Relaxed structures from a DFT study of TaN (P-6m2); WC-type structure, in shear on (11-22) along [-1-123]

They can include metastable forms, forms that only their symmetry keeps from distorting, and reference structures, such as a clean host or a free molecule. Many lattices were held, and may come from another functional.

The crystal (TaN), relaxed in r2SCAN with its shear strain held at 1.4% and its other strains free:
{"group": "Amm2", "cell": {"a": 2.902, "b": 2.913, "c": 5.091}, "sites": [["N", "2b", 0.5, 0, 0.6668], ["Ta", "2a", 0, 0, 0.9999]]}

The crystal (TaN), relaxed in r2SCAN with its shear strain held at 3.5% and its other strains free:
{"group": "C2", "cell": {"a": 2.879, "b": 5.098, "c": 2.93, "beta": 90.04}, "sites": [["N", "2b", 0, 0.3332, 0.5], ["Ta", "2a", 0, 0.0001, 0]]}

The crystal (TaN), relaxed in r2SCAN with its shear strain held at 7% and its other strains free:
{"group": "C2", "cell": {"a": 2.827, "b": 5.106, "c": 2.98, "beta": 90.26}, "sites": [["N", "2b", 0, 0.3333, 0.5], ["Ta", "2a", 0, 0.0001, 0]]}

The crystal (TaN), relaxed in r2SCAN with its shear strain held at 10.5% and its other strains free:
{"group": "C2", "cell": {"a": 2.778, "b": 5.113, "c": 3.032, "beta": 90.69}, "sites": [["N", "2b", 0, 0.3335, 0.5], ["Ta", "2a", 0, 0.9999, 0]]}

The crystal (TaN), relaxed in r2SCAN with its shear strain held at 14% and its other strains free:
{"group": "C2", "cell": {"a": 2.733, "b": 5.119, "c": 3.086, "beta": 91.36}, "sites": [["N", "2b", 0, 0.3339, 0.5], ["Ta", "2a", 0, 0.9994, 0]]}

The crystal (TaN), relaxed in r2SCAN with its shear strain held at 17.5% and its other strains free:
{"group": "C2", "cell": {"a": 2.693, "b": 5.127, "c": 3.144, "beta": 92.28}, "sites": [["N", "2b", 0, 0.3346, 0.5], ["Ta", "2a", 0, 0.9988, 0]]}

The crystal (TaN), relaxed in r2SCAN with its shear strain held at 21% and its other strains free:
{"group": "C2", "cell": {"a": 2.659, "b": 5.138, "c": 3.204, "beta": 93.7}, "sites": [["N", "2b", 0, 0.3354, 0.5], ["Ta", "2a", 0, 0.9979, 0]]}

The crystal (TaN), relaxed in r2SCAN with its shear strain held at 24.5% and its other strains free:
{"group": "C2", "cell": {"a": 2.633, "b": 5.149, "c": 3.267, "beta": 95.52}, "sites": [["N", "2b", 0, 0.3362, 0.5], ["Ta", "2a", 0, 0.9972, 0]]}

The crystal (TaN), relaxed in r2SCAN with its shear strain held at 31.5% and its other strains free:
{"group": "C2", "cell": {"a": 2.636, "b": 5.175, "c": 3.418, "beta": 102.21}, "sites": [["N", "2b", 0, 0.3333, 0.5], ["Ta", "2a", 0, 0, 0]]}

The crystal (TaN), relaxed in r2SCAN with its shear strain held at 29.75% and its other strains free:
{"group": "C2", "cell": {"a": 2.622, "b": 5.17, "c": 3.375, "beta": 99.79}, "sites": [["N", "2b", 0, 0.3359, 0.5], ["Ta", "2a", 0, 0.9975, 0]]}

The crystal (TaN), relaxed in r2SCAN with its shear strain held at 28% and its other strains free:
{"group": "C2", "cell": {"a": 2.622, "b": 5.159, "c": 3.337, "beta": 98.22}, "sites": [["N", "2b", 0, 0.3359, 0.5], ["Ta", "2a", 0, 0.9974, 0]]}

The crystal (TaN), relaxed in PBEsol with its shear strain held at 1.4% and its other strains free:
{"group": "Amm2", "cell": {"a": 2.89, "b": 2.902, "c": 5.072}, "sites": [["N", "2b", 0.5, 0, 0.6668], ["Ta", "2a", 0, 0, 0.9999]]}

The crystal (TaN), relaxed in PBEsol with its shear strain held at 3.5% and its other strains free:
{"group": "C2", "cell": {"a": 2.869, "b": 5.079, "c": 2.917, "beta": 90.04}, "sites": [["N", "2b", 0, 0.3331, 0.5], ["Ta", "2a", 0, 0.0003, 0]]}

The crystal (TaN), relaxed in PBEsol with its shear strain held at 7% and its other strains free:
{"group": "C2", "cell": {"a": 2.817, "b": 5.085, "c": 2.967, "beta": 90.25}, "sites": [["N", "2b", 0, 0.333, 0.5], ["Ta", "2a", 0, 0.0003, 0]]}

The crystal (TaN), relaxed in PBEsol with its shear strain held at 10.5% and its other strains free:
{"group": "C2", "cell": {"a": 2.768, "b": 5.089, "c": 3.019, "beta": 90.65}, "sites": [["N", "2b", 0, 0.3331, 0.5], ["Ta", "2a", 0, 0.0003, 0]]}

The crystal (TaN), relaxed in PBEsol with its shear strain held at 14% and its other strains free:
{"group": "C2", "cell": {"a": 2.724, "b": 5.093, "c": 3.074, "beta": 91.28}, "sites": [["N", "2b", 0, 0.3334, 0.5], ["Ta", "2a", 0, 0, 0]]}

The crystal (TaN), relaxed in PBEsol with its shear strain held at 17.5% and its other strains free:
{"group": "C2", "cell": {"a": 2.684, "b": 5.097, "c": 3.131, "beta": 92.16}, "sites": [["N", "2b", 0, 0.3339, 0.5], ["Ta", "2a", 0, 0.9994, 0]]}

The crystal (TaN), relaxed in PBEsol with its shear strain held at 21% and its other strains free:
{"group": "C2", "cell": {"a": 2.649, "b": 5.105, "c": 3.191, "beta": 93.5}, "sites": [["N", "2b", 0, 0.3346, 0.5], ["Ta", "2a", 0, 0.9988, 0]]}

The crystal (TaN), relaxed in PBEsol with its shear strain held at 24.5% and its other strains free:
{"group": "C2", "cell": {"a": 2.623, "b": 5.111, "c": 3.255, "beta": 95.24}, "sites": [["N", "2b", 0, 0.3351, 0.5], ["Ta", "2a", 0, 0.9982, 0]]}

The crystal (TaN), relaxed in PBEsol with its shear strain held at 31.5% and its other strains free:
{"group": "C2", "cell": {"a": 2.623, "b": 5.134, "c": 3.401, "beta": 101.94}, "sites": [["N", "2b", 0, 0.3315, 0.5], ["Ta", "2a", 0, 0.0018, 0]]}

The crystal (TaN), relaxed in PBEsol with its shear strain held at 29.75% and its other strains free:
{"group": "C2", "cell": {"a": 2.61, "b": 5.13, "c": 3.36, "beta": 99.52}, "sites": [["N", "2b", 0, 0.3343, 0.5], ["Ta", "2a", 0, 0.9991, 0]]}

The crystal (TaN), relaxed in PBEsol with its shear strain held at 28% and its other strains free:
{"group": "C2", "cell": {"a": 2.61, "b": 5.121, "c": 3.323, "beta": 97.95}, "sites": [["N", "2b", 0, 0.3345, 0.5], ["Ta", "2a", 0, 0.9988, 0]]}

The crystal (TaN), relaxed in RPBE with its shear strain held at 1.4% and its other strains free:
{"group": "Amm2", "cell": {"a": 2.931, "b": 2.941, "c": 5.14}, "sites": [["N", "2b", 0.5, 0, 0.6668], ["Ta", "2a", 0, 0, 0.9999]]}

The crystal (TaN), relaxed in RPBE with its shear strain held at 3.5% and its other strains free:
{"group": "C2", "cell": {"a": 2.907, "b": 5.147, "c": 2.959, "beta": 90.04}, "sites": [["N", "2b", 0, 0.3332, 0.5], ["Ta", "2a", 0, 0.0001, 0]]}

The crystal (TaN), relaxed in RPBE with its shear strain held at 7% and its other strains free:
{"group": "C2", "cell": {"a": 2.854, "b": 5.156, "c": 3.009, "beta": 90.27}, "sites": [["N", "2b", 0, 0.3333, 0.5], ["Ta", "2a", 0, 0, 0]]}

The crystal (TaN), relaxed in RPBE with its shear strain held at 10.5% and its other strains free:
{"group": "C2", "cell": {"a": 2.806, "b": 5.163, "c": 3.062, "beta": 90.69}, "sites": [["N", "2b", 0, 0.3336, 0.5], ["Ta", "2a", 0, 0.9998, 0]]}

The crystal (TaN), relaxed in RPBE with its shear strain held at 14% and its other strains free:
{"group": "C2", "cell": {"a": 2.761, "b": 5.17, "c": 3.118, "beta": 91.38}, "sites": [["N", "2b", 0, 0.334, 0.5], ["Ta", "2a", 0, 0.9993, 0]]}

The crystal (TaN), relaxed in RPBE with its shear strain held at 17.5% and its other strains free:
{"group": "C2", "cell": {"a": 2.721, "b": 5.178, "c": 3.176, "beta": 92.32}, "sites": [["N", "2b", 0, 0.3348, 0.5], ["Ta", "2a", 0, 0.9986, 0]]}

The crystal (TaN), relaxed in RPBE with its shear strain held at 21% and its other strains free:
{"group": "C2", "cell": {"a": 2.687, "b": 5.19, "c": 3.238, "beta": 93.78}, "sites": [["N", "2b", 0, 0.3357, 0.5], ["Ta", "2a", 0, 0.9976, 0]]}

The crystal (TaN), relaxed in RPBE with its shear strain held at 24.5% and its other strains free:
{"group": "C2", "cell": {"a": 2.664, "b": 5.203, "c": 3.304, "beta": 95.78}, "sites": [["N", "2b", 0, 0.3365, 0.5], ["Ta", "2a", 0, 0.9968, 0]]}

The crystal (TaN), relaxed in RPBE with its shear strain held at 31.5% and its other strains free:
{"group": "C2", "cell": {"a": 2.683, "b": 5.231, "c": 3.463, "beta": 103.28}, "sites": [["N", "2b", 0, 0.3323, 0.5], ["Ta", "2a", 0, 0.001, 0]]}

The crystal (TaN), relaxed in RPBE with its shear strain held at 29.75% and its other strains free:
{"group": "C2", "cell": {"a": 2.658, "b": 5.227, "c": 3.415, "beta": 100.25}, "sites": [["N", "2b", 0, 0.336, 0.5], ["Ta", "2a", 0, 0.9973, 0]]}

The crystal (TaN), relaxed in RPBE with its shear strain held at 28% and its other strains free:
{"group": "C2", "cell": {"a": 2.656, "b": 5.215, "c": 3.376, "beta": 98.59}, "sites": [["N", "2b", 0, 0.3363, 0.5], ["Ta", "2a", 0, 0.9971, 0]]}
